Relaxed structures: Fm-3m Ag(111) on Pbcn CaNb2O6(100)

4 cells of Ag(111) on 1 of CaNb2O6(100), with [1-21] along [001]; the film is strained by +4.1% and −0.6% in the plane and −1.1% along its normal. The learned potential PET-MAD placed the film on the substrate, for up to three pairs of terminations. DFT then relaxed up to 6 Å on each side of the interface, with the rest of the substrate held and the rest of the film rigid, and the same atoms of each slab alone.

The interface (20 Ag, 6 Ca, 12 Nb and 36 O atoms), relaxed in r2SCAN+rVV10:
74
Lattice="5.2063 0 0 0 5.7365 0 0 0 48" pbc="T T F"
Ca 3.979 4.185 7.295
O 3.167 2.338 8.08
O 0.584 3.453 8.217
O 5.064 0.3 8.285
O 2.55 5.35 8.383
Nb 3.648 1.117 9.273
Nb 1.05 4.713 9.384
O 1.937 0.835 10.466
O 4.553 4.96 10.517
O 4.552 2.091 10.693
O 1.954 3.67 10.74
Nb 1.037 1.801 11.883
Nb 3.646 3.944 11.887
O 2.544 2.479 12.875
O 5.147 3.258 12.875
O 0.49 0.541 13.027
O 3.093 5.195 13.027
Ca 3.905 1.287 14.356
Ca 1.302 4.449 14.356
O 2.113 0.541 15.684
O 4.716 5.195 15.684
O 0.059 2.479 15.836
O 2.663 3.258 15.836
Nb 1.562 1.794 16.828
Nb 4.165 3.942 16.828
O 3.25 2.077 17.992
O 0.647 3.659 17.992
O 0.647 0.791 18.21
O 3.25 4.945 18.21
Nb 4.165 1.074 19.374
Nb 1.562 4.662 19.374
O 2.663 0.39 20.365
O 0.059 5.347 20.365
O 4.716 2.327 20.517
O 2.113 3.41 20.517
Ca 1.302 1.581 21.846
Ca 3.905 4.156 21.846
O 3.093 2.327 23.175
O 0.49 3.41 23.175
O 5.147 0.39 23.327
O 2.544 5.347 23.327
Nb 3.637 1.066 24.321
Nb 1.041 4.658 24.315
O 1.948 0.77 25.529
O 4.571 4.928 25.451
O 4.556 2.021 25.728
O 1.946 3.634 25.689
Nb 3.659 3.881 26.799
Nb 1.042 1.749 26.953
O 5.155 3.252 27.804
O 2.484 2.56 27.918
O 3.21 5.185 27.925
O 0.533 0.608 28.23
Ca 1.391 4.445 28.829
Ag 0.376 0.836 31.152
Ag 2.948 2.282 31.199
Ag 3.011 5.154 31.365
Ag 0.304 3.667 31.465
Ag 3.939 0.864 33.574
Ag 1.323 2.232 33.6
Ag 1.282 5.155 33.613
Ag 3.844 3.699 33.655
Ag 2.218 0.834 35.92
Ag 4.821 2.268 35.92
Ag 2.218 3.703 35.92
Ag 4.821 5.137 35.92
Ag 0.532 0.835 38.225
Ag 3.135 2.269 38.225
Ag 0.532 3.703 38.225
Ag 3.135 5.137 38.225
Ag 4.057 0.836 40.545
Ag 1.454 2.27 40.545
Ag 4.057 3.704 40.545
Ag 1.454 5.138 40.545

The slab of Pbcn CaNb2O6(100) alone (6 Ca, 12 Nb and 36 O atoms), relaxed in r2SCAN+rVV10:
54
Lattice="5.2063 0 0 0 5.7365 0 0 0 35.84" pbc="T T F"
Ca 3.979 4.185 7.115
O 3.167 2.338 7.9
O 0.584 3.453 8.037
O 5.064 0.3 8.105
O 2.55 5.35 8.203
Nb 3.648 1.117 9.093
Nb 1.05 4.713 9.204
O 1.937 0.835 10.287
O 4.553 4.96 10.337
O 4.552 2.091 10.513
O 1.954 3.67 10.56
Nb 1.037 1.801 11.703
Nb 3.646 3.944 11.707
O 2.544 2.479 12.695
O 5.147 3.258 12.695
O 0.49 0.541 12.847
O 3.093 5.195 12.847
Ca 3.905 1.287 14.176
Ca 1.302 4.449 14.176
O 2.113 0.541 15.504
O 4.716 5.195 15.504
O 0.059 2.479 15.656
O 2.663 3.258 15.656
Nb 1.562 1.794 16.648
Nb 4.165 3.942 16.648
O 3.25 2.077 17.812
O 0.647 3.659 17.812
O 0.647 0.791 18.03
O 3.25 4.945 18.03
Nb 4.165 1.074 19.194
Nb 1.562 4.662 19.194
O 2.663 0.39 20.185
O 0.059 5.347 20.185
O 4.716 2.327 20.337
O 2.113 3.41 20.337
Ca 1.302 1.581 21.666
Ca 3.905 4.156 21.666
O 3.093 2.327 22.995
O 0.49 3.41 22.995
O 5.147 0.39 23.147
O 2.544 5.347 23.147
Nb 3.636 1.067 24.139
Nb 1.039 4.66 24.136
O 1.952 0.783 25.329
O 4.566 4.931 25.284
O 4.547 2.038 25.55
O 1.955 3.649 25.506
Nb 3.654 3.886 26.637
Nb 1.034 1.747 26.749
O 2.458 2.568 27.737
O 5.148 3.244 27.656
O 3.189 5.157 27.797
O 0.549 0.525 27.94
Ca 1.381 4.421 28.706

The strained slab of Fm-3m Ag(111) alone (20 Ag atoms), relaxed in r2SCAN+rVV10:
20
Lattice="5.2063 0 0 0 5.7365 0 0 0 22.4" pbc="T T F"
Ag 0.398 0.8 6.572
Ag 2.999 2.238 6.571
Ag 0.397 3.67 6.571
Ag 3.001 5.105 6.573
Ag 3.918 0.802 8.893
Ag 1.314 2.235 8.892
Ag 3.918 3.67 8.893
Ag 1.313 5.101 8.893
Ag 2.235 0.8 11.203
Ag 4.838 2.234 11.203
Ag 2.235 3.668 11.203
Ag 4.838 5.102 11.203
Ag 0.549 0.8 13.509
Ag 3.153 2.234 13.509
Ag 0.549 3.668 13.509
Ag 3.153 5.103 13.509
Ag 4.074 0.801 15.829
Ag 1.471 2.235 15.829
Ag 4.074 3.669 15.829
Ag 1.471 5.104 15.829
